Relaxed structures from a DFT study of Ti on Mo's site at the top of the slip by 1/2[11-1] on (112) in Mo (Im-3m)

They can include metastable forms and reference structures, such as a clean host or a free molecule. Learned potentials proposed many of the starting structures, and made any amorphous part.

A guest at one site (Mo101Ti), relaxed in r2SCAN with the slip held:
102
Lattice="0 -8.9119 0 8.1861 4.4559 0 0.6458 -2.228 22.0509" pbc="T T T"
Mo 0.909 -6.685 0.545
Mo 3.638 -6.685 0.544
Mo 0.909 -2.227 0.545
Mo 3.637 -2.228 0.545
Mo 6.368 -2.228 0.544
Mo 6.368 2.229 0.544
Mo 1.818 -4.456 1.83
Mo 4.548 -4.457 1.831
Mo 7.275 -4.456 1.83
Mo 1.82 0 1.834
Mo 4.55 0 1.831
Mo 7.276 0.001 1.831
Mo 2.729 -6.686 3.119
Mo 2.73 -2.226 3.12
Mo 5.455 -2.226 3.119
Mo 8.187 -2.229 3.118
Mo 5.456 2.227 3.12
Mo 8.187 2.229 3.118
Mo 0.909 -8.912 4.404
Mo 0.91 -4.456 4.404
Mo 3.636 -4.456 4.4
Mo 6.371 -4.456 4.406
Mo 3.635 0 4.416
Mo 6.369 0 4.409
Mo 1.818 -6.683 5.692
Mo 4.55 -6.682 5.692
Mo 1.818 -2.229 5.693
Mo 4.551 -2.231 5.692
Mo 7.274 -2.234 5.685
Mo 7.275 2.234 5.686
Mo 2.729 -4.456 6.954
Mo 5.438 -4.455 6.952
Mo 8.19 -4.456 6.979
Mo 2.733 -0.001 6.972
Mo 5.468 0 6.964
Mo 8.187 0 6.962
Mo 0.91 -6.679 8.249
Mo 6.371 -2.238 8.249
Mo 6.37 2.239 8.249
Mo 3.635 -6.696 8.259
Mo 0.909 -2.234 8.25
Mo 3.635 -2.215 8.259
Mo 1.816 -4.456 9.515
Mo 4.526 -4.455 9.525
Mo 7.192 -4.457 9.528
Mo 4.634 0.003 9.532
Mo 7.287 -0.002 9.535
Ti 1.831 -8.913 9.552
Mo 4.28 -6.685 11.035
Mo 1.553 -6.644 11.039
Mo 1.553 -2.269 11.042
Mo 4.276 -2.225 11.036
Mo 7.023 -2.224 11.036
Mo 7.02 2.222 11.037
Mo 2.458 -8.911 12.321
Mo 2.471 -4.456 12.317
Mo 5.193 -4.456 12.316
Mo 7.932 -4.456 12.313
Mo 5.189 0 12.318
Mo 7.918 -0.001 12.328
Mo 0.644 -6.68 13.612
Mo 3.377 -6.684 13.611
Mo 6.102 -6.682 13.605
Mo 0.644 -2.231 13.613
Mo 3.377 -2.229 13.611
Mo 6.102 -2.23 13.603
Mo 1.557 -8.912 14.874
Mo 1.554 -4.456 14.881
Mo 4.284 -4.456 14.876
Mo 7.013 -4.455 14.875
Mo 4.286 0 14.875
Mo 7.01 0 14.879
Mo 2.465 -6.685 16.165
Mo 5.194 -6.684 16.165
Mo 2.465 -2.227 16.166
Mo 5.194 -2.228 16.165
Mo 7.922 -2.229 16.163
Mo 7.922 2.23 16.164
Mo 0.646 -8.912 17.453
Mo 3.374 -8.912 17.451
Mo 0.646 -4.456 17.452
Mo 3.375 -4.456 17.452
Mo 6.104 -4.456 17.451
Mo 6.102 0 17.451
Mo 1.555 -6.683 18.739
Mo 4.285 -6.683 18.739
Mo 7.013 -6.684 18.74
Mo 1.554 -2.228 18.739
Mo 4.284 -2.229 18.74
Mo 7.013 -2.228 18.741
Mo 2.466 -8.911 20.025
Mo 2.466 -4.456 20.026
Mo 5.194 -4.456 20.025
Mo 7.922 -4.456 20.025
Mo 5.193 0 20.025
Mo 7.921 -0.001 20.026
Mo 0.646 -6.684 21.31
Mo 3.374 -6.684 21.311
Mo 6.102 -6.684 21.309
Mo 0.647 -2.228 21.311
Mo 3.374 -2.228 21.31
Mo 6.103 -2.229 21.31

A guest at one site (Mo101Ti), relaxed in r2SCAN with the slip held:
102
Lattice="0 -8.9119 0 8.1861 4.4559 0 0.6458 -2.228 22.0509" pbc="T T T"
Mo 0.909 -6.684 0.548
Mo 3.641 -6.684 0.542
Mo 0.909 -2.228 0.544
Mo 3.64 -2.228 0.545
Mo 6.364 -2.228 0.544
Mo 6.367 2.228 0.545
Mo 1.821 -4.458 1.832
Mo 4.545 -4.457 1.832
Mo 7.277 -4.456 1.831
Mo 1.821 0.002 1.832
Mo 4.545 0.002 1.832
Mo 7.278 0 1.83
Mo 2.723 -6.684 3.129
Mo 2.728 -2.228 3.117
Mo 5.462 -2.228 3.118
Mo 8.183 -2.228 3.112
Mo 5.459 2.228 3.123
Mo 8.189 2.228 3.12
Mo 0.909 -8.915 4.405
Mo 0.909 -4.453 4.404
Mo 3.642 -4.451 4.404
Mo 6.363 -4.453 4.401
Mo 3.643 -0.005 4.405
Mo 6.363 -0.002 4.401
Mo 1.823 -6.684 5.676
Mo 4.548 -6.684 5.695
Mo 1.823 -2.228 5.69
Mo 4.539 -2.227 5.688
Mo 7.28 -2.229 5.703
Mo 7.274 2.228 5.697
Mo 2.727 -4.467 6.969
Mo 5.46 -4.459 6.963
Mo 8.185 -4.464 6.953
Mo 2.727 0.011 6.968
Mo 5.46 0.002 6.962
Mo 8.184 0.008 6.951
Mo 3.658 -2.228 8.243
Mo 6.339 -2.228 8.245
Mo 6.375 2.228 8.249
Ti 0.894 -6.683 8.265
Mo 3.652 -6.684 8.265
Mo 0.91 -2.229 8.254
Mo 1.813 -8.948 9.545
Mo 4.548 -4.463 9.535
Mo 1.804 -4.42 9.543
Mo 7.288 -4.443 9.529
Mo 4.549 0.008 9.534
Mo 7.284 -0.013 9.53
Mo 1.574 -6.683 11.025
Mo 4.288 -6.685 11.048
Mo 4.269 -2.227 11.03
Mo 7.019 -2.23 11.034
Mo 7.004 2.229 11.033
Mo 1.55 -2.227 11.053
Mo 2.464 -8.909 12.327
Mo 2.466 -4.459 12.327
Mo 5.193 -4.455 12.32
Mo 7.921 -4.452 12.316
Mo 5.195 -0.002 12.32
Mo 7.922 -0.004 12.314
Mo 0.646 -6.684 13.607
Mo 3.376 -6.684 13.606
Mo 6.107 -6.684 13.607
Mo 0.644 -2.228 13.609
Mo 3.372 -2.228 13.607
Mo 6.101 -2.227 13.604
Mo 1.555 -8.911 14.878
Mo 1.554 -4.457 14.877
Mo 4.286 -4.456 14.879
Mo 7.013 -4.455 14.878
Mo 4.285 0.001 14.878
Mo 7.012 -0.001 14.878
Mo 2.465 -6.684 16.165
Mo 5.193 -6.684 16.164
Mo 2.465 -2.228 16.164
Mo 5.193 -2.229 16.163
Mo 7.923 -2.228 16.161
Mo 7.923 2.228 16.163
Mo 0.645 -8.912 17.453
Mo 3.375 -8.913 17.453
Mo 0.646 -4.456 17.453
Mo 3.374 -4.455 17.451
Mo 6.104 -4.455 17.452
Mo 6.104 0 17.452
Mo 1.556 -6.684 18.739
Mo 4.285 -6.684 18.739
Mo 7.011 -6.684 18.74
Mo 1.555 -2.228 18.739
Mo 4.285 -2.228 18.739
Mo 7.012 -2.227 18.741
Mo 2.465 -8.912 20.024
Mo 2.465 -4.456 20.026
Mo 5.192 -4.456 20.025
Mo 7.924 -4.456 20.026
Mo 5.192 0 20.026
Mo 7.923 0 20.025
Mo 0.646 -6.684 21.31
Mo 3.373 -6.684 21.31
Mo 6.105 -6.683 21.308
Mo 0.645 -2.228 21.311
Mo 3.373 -2.228 21.309
Mo 6.105 -2.228 21.308

A guest at one site (Mo101Ti), relaxed in r2SCAN with the slip held:
102
Lattice="0 -8.9119 0 8.1861 4.4559 0 0.6458 -2.228 22.0509" pbc="T T T"
Mo 0.91 -6.685 0.544
Mo 3.639 -6.685 0.546
Mo 0.91 -2.227 0.544
Mo 3.64 -2.227 0.546
Mo 6.365 -2.228 0.544
Mo 6.365 2.227 0.544
Mo 1.821 -4.455 1.834
Mo 4.548 -4.456 1.831
Mo 7.278 -4.456 1.831
Mo 1.816 0.001 1.827
Mo 4.545 0 1.84
Mo 7.278 0 1.836
Mo 2.729 -6.681 3.119
Mo 2.728 -2.232 3.119
Mo 5.461 -2.232 3.119
Mo 8.183 -2.23 3.114
Mo 5.46 2.231 3.119
Mo 8.184 2.231 3.114
Mo 0.91 -8.912 4.413
Mo 0.909 -4.456 4.414
Mo 3.642 -4.456 4.406
Mo 6.361 -4.456 4.401
Mo 3.639 0 4.388
Mo 6.368 0 4.407
Mo 1.817 -6.668 5.68
Mo 4.547 -6.689 5.698
Mo 1.817 -2.243 5.681
Mo 4.547 -2.222 5.697
Mo 7.28 -2.227 5.691
Mo 7.279 2.226 5.691
Mo 2.73 -4.456 6.97
Mo 5.466 -4.456 6.961
Mo 8.175 -4.456 6.957
Ti 2.728 0 6.956
Mo 5.47 0 6.962
Mo 8.175 0 6.965
Mo 0.912 -6.692 8.249
Mo 0.91 -2.22 8.248
Mo 3.637 -6.675 8.258
Mo 3.638 -2.238 8.261
Mo 6.366 -2.225 8.255
Mo 6.366 2.226 8.255
Mo 1.818 -8.913 9.549
Mo 1.798 -4.457 9.536
Mo 4.582 -4.456 9.522
Mo 7.284 -4.454 9.532
Mo 4.517 0 9.519
Mo 7.288 0.001 9.539
Mo 1.56 -6.673 11.042
Mo 4.283 -6.694 11.041
Mo 1.562 -2.241 11.042
Mo 4.282 -2.219 11.041
Mo 7.01 -2.231 11.04
Mo 7.008 2.234 11.04
Mo 2.462 -8.912 12.323
Mo 2.468 -4.456 12.324
Mo 5.188 -4.455 12.313
Mo 7.925 -4.457 12.315
Mo 5.198 0 12.316
Mo 7.921 0 12.319
Mo 0.645 -6.683 13.608
Mo 3.376 -6.685 13.608
Mo 6.103 -6.684 13.607
Mo 0.645 -2.229 13.607
Mo 3.376 -2.226 13.608
Mo 6.103 -2.228 13.606
Mo 1.555 -8.912 14.877
Mo 1.556 -4.456 14.878
Mo 4.285 -4.456 14.879
Mo 7.011 -4.456 14.875
Mo 4.284 0 14.877
Mo 7.013 0 14.878
Mo 2.464 -6.684 16.165
Mo 5.194 -6.683 16.164
Mo 2.464 -2.228 16.164
Mo 5.194 -2.228 16.165
Mo 7.923 -2.228 16.164
Mo 7.923 2.228 16.164
Mo 0.645 -8.912 17.453
Mo 3.375 -8.911 17.452
Mo 0.645 -4.456 17.453
Mo 3.374 -4.456 17.452
Mo 6.104 -4.456 17.452
Mo 6.104 -0.001 17.452
Mo 1.555 -6.684 18.74
Mo 4.285 -6.684 18.739
Mo 7.012 -6.684 18.739
Mo 1.556 -2.228 18.74
Mo 4.285 -2.228 18.738
Mo 7.012 -2.228 18.74
Mo 2.465 -8.912 20.025
Mo 2.465 -4.456 20.025
Mo 5.193 -4.455 20.025
Mo 7.923 -4.456 20.025
Mo 5.193 0 20.025
Mo 7.923 0 20.024
Mo 0.646 -6.684 21.31
Mo 3.374 -6.684 21.31
Mo 6.104 -6.684 21.31
Mo 0.645 -2.228 21.309
Mo 3.374 -2.228 21.313
Mo 6.105 -2.228 21.308

A guest at one site (Mo101Ti), relaxed in r2SCAN with the slip held:
102
Lattice="0 -8.9119 0 8.1861 4.4559 0 0.6458 -2.228 22.0509" pbc="T T T"
Ti 0.91 -6.684 0.543
Mo 3.651 -6.684 0.546
Mo 0.91 -2.228 0.544
Mo 3.647 -2.228 0.541
Mo 6.354 -2.228 0.543
Mo 6.357 2.228 0.549
Mo 4.544 -4.456 1.834
Mo 1.822 -4.443 1.836
Mo 7.278 -4.448 1.826
Mo 1.821 -0.013 1.837
Mo 4.544 0 1.833
Mo 7.278 -0.008 1.826
Mo 2.725 -6.684 3.11
Mo 2.73 -2.228 3.113
Mo 5.457 -2.228 3.119
Mo 8.187 -2.228 3.129
Mo 5.463 2.228 3.122
Mo 8.183 2.228 3.12
Mo 0.91 -8.915 4.407
Mo 0.91 -4.453 4.407
Mo 3.64 -4.459 4.41
Mo 6.364 -4.459 4.407
Mo 3.64 0.002 4.41
Mo 6.364 0.003 4.407
Mo 1.821 -6.684 5.696
Mo 4.546 -6.684 5.695
Mo 1.819 -2.228 5.691
Mo 4.547 -2.228 5.69
Mo 7.278 -2.228 5.687
Mo 7.277 2.228 5.694
Mo 2.728 -4.456 6.965
Mo 5.459 -4.455 6.965
Mo 8.185 -4.455 6.963
Mo 2.728 0 6.965
Mo 5.459 -0.001 6.965
Mo 8.185 -0.001 6.963
Mo 0.908 -6.684 8.251
Mo 3.64 -6.684 8.254
Mo 0.909 -2.228 8.253
Mo 3.639 -2.228 8.254
Mo 6.367 -2.228 8.255
Mo 6.367 2.228 8.253
Mo 1.819 -8.911 9.533
Mo 1.818 -4.456 9.534
Mo 4.548 -4.457 9.534
Mo 7.277 -4.455 9.534
Mo 4.548 0 9.535
Mo 7.277 -0.001 9.535
Mo 1.556 -6.684 11.037
Mo 4.283 -6.684 11.039
Mo 1.556 -2.228 11.037
Mo 4.284 -2.228 11.038
Mo 7.012 -2.228 11.039
Mo 7.013 2.228 11.038
Mo 2.464 -8.913 12.316
Mo 2.465 -4.455 12.317
Mo 5.193 -4.456 12.317
Mo 7.923 -4.456 12.318
Mo 5.194 0 12.318
Mo 7.923 0 12.318
Mo 0.646 -6.684 13.606
Mo 3.374 -6.685 13.605
Mo 6.104 -6.684 13.605
Mo 0.646 -2.228 13.606
Mo 3.374 -2.227 13.606
Mo 6.104 -2.228 13.605
Mo 1.556 -8.912 14.878
Mo 1.555 -4.456 14.877
Mo 4.285 -4.456 14.876
Mo 7.012 -4.456 14.876
Mo 4.285 0 14.876
Mo 7.012 0 14.877
Mo 2.466 -6.685 16.165
Mo 5.192 -6.684 16.164
Mo 2.466 -2.227 16.165
Mo 5.192 -2.228 16.164
Mo 7.923 -2.228 16.163
Mo 7.923 2.229 16.163
Mo 0.644 -8.912 17.448
Mo 3.372 -8.912 17.458
Mo 0.647 -4.456 17.454
Mo 3.375 -4.456 17.451
Mo 6.105 -4.456 17.451
Mo 6.105 0 17.455
Mo 1.555 -6.682 18.739
Mo 4.286 -6.681 18.739
Mo 7.011 -6.681 18.736
Mo 1.555 -2.23 18.739
Mo 4.286 -2.231 18.739
Mo 7.011 -2.23 18.735
Mo 2.465 -8.912 20.013
Mo 2.468 -4.456 20.025
Mo 5.189 -4.456 20.022
Mo 7.925 -4.456 20.034
Mo 5.194 0 20.025
Mo 7.92 0 20.033
Mo 0.643 -6.67 21.304
Mo 3.374 -6.691 21.315
Mo 6.106 -6.684 21.308
Mo 0.643 -2.241 21.304
Mo 3.374 -2.22 21.314
Mo 6.106 -2.228 21.309

A guest at one site (Mo101Ti), relaxed in r2SCAN with the slip held:
102
Lattice="0 -8.9119 0 8.1861 4.4559 0 0.6458 -2.228 22.0509" pbc="T T T"
Mo 0.912 -6.697 0.55
Mo 3.635 -6.684 0.547
Mo 0.913 -2.215 0.549
Mo 3.635 -2.228 0.547
Mo 6.367 -2.22 0.54
Mo 6.368 2.22 0.54
Mo 1.816 -4.456 1.823
Mo 4.553 -4.456 1.835
Mo 7.273 -4.456 1.832
Mo 1.82 0 1.824
Mo 4.547 0 1.831
Mo 7.277 0 1.842
Mo 2.73 -6.681 3.122
Mo 2.731 -2.231 3.122
Mo 5.455 -2.231 3.119
Mo 8.186 -2.23 3.119
Mo 5.455 2.231 3.119
Mo 8.186 2.231 3.118
Mo 0.909 -8.912 4.404
Mo 0.912 -4.456 4.41
Mo 3.637 -4.456 4.408
Mo 6.367 -4.456 4.408
Mo 3.637 0 4.404
Mo 6.368 0 4.401
Mo 1.819 -6.683 5.694
Mo 4.549 -6.684 5.694
Mo 1.819 -2.228 5.694
Mo 4.549 -2.228 5.694
Mo 7.276 -2.227 5.692
Mo 7.276 2.227 5.692
Mo 2.73 -4.456 6.965
Mo 5.457 -4.456 6.964
Mo 8.186 -4.456 6.964
Mo 2.73 0 6.965
Mo 5.456 0 6.965
Mo 8.185 0 6.963
Mo 0.909 -6.683 8.253
Mo 3.638 -6.684 8.255
Mo 0.91 -2.229 8.252
Mo 3.639 -2.228 8.255
Mo 6.367 -2.227 8.254
Mo 6.367 2.228 8.254
Mo 1.818 -8.912 9.532
Mo 1.818 -4.455 9.533
Mo 4.549 -4.456 9.534
Mo 7.276 -4.457 9.533
Mo 4.549 0 9.534
Mo 7.277 0.001 9.535
Mo 1.555 -6.685 11.035
Mo 4.283 -6.684 11.037
Mo 1.556 -2.227 11.037
Mo 4.283 -2.228 11.037
Mo 7.014 -2.229 11.038
Mo 7.014 2.228 11.038
Mo 2.465 -8.911 12.316
Mo 2.465 -4.457 12.316
Mo 5.193 -4.456 12.316
Mo 7.922 -4.455 12.318
Mo 5.194 0 12.316
Mo 7.923 -0.001 12.318
Mo 0.647 -6.684 13.607
Mo 3.376 -6.684 13.605
Mo 6.102 -6.684 13.606
Mo 0.645 -2.228 13.606
Mo 3.375 -2.228 13.606
Mo 6.102 -2.228 13.605
Mo 1.556 -8.911 14.878
Mo 1.556 -4.457 14.878
Mo 4.283 -4.456 14.876
Mo 7.013 -4.456 14.876
Mo 4.283 0 14.877
Mo 7.013 0 14.876
Mo 2.463 -6.684 16.17
Mo 5.195 -6.684 16.167
Mo 2.465 -2.228 16.163
Mo 5.195 -2.228 16.163
Mo 7.92 -2.228 16.16
Mo 7.923 2.228 16.166
Mo 6.101 -4.453 17.448
Mo 6.101 -0.003 17.448
Mo 0.646 -8.915 17.452
Mo 3.376 -8.914 17.451
Mo 0.646 -4.453 17.452
Mo 3.377 -4.453 17.451
Mo 1.555 -6.684 18.728
Mo 4.284 -6.684 18.739
Mo 7.012 -6.684 18.746
Mo 1.558 -2.228 18.738
Mo 4.279 -2.228 18.735
Mo 7.016 -2.228 18.748
Mo 2.464 -8.904 20.03
Mo 2.464 -4.464 20.031
Mo 5.197 -4.456 20.023
Mo 7.919 -4.469 20.021
Mo 5.197 0 20.023
Mo 7.92 0.013 20.02
Ti 0.646 -6.684 21.311
Mo 3.387 -6.684 21.312
Mo 6.094 -6.684 21.315
Mo 0.646 -2.228 21.311
Mo 3.384 -2.228 21.306
Mo 6.091 -2.228 21.309
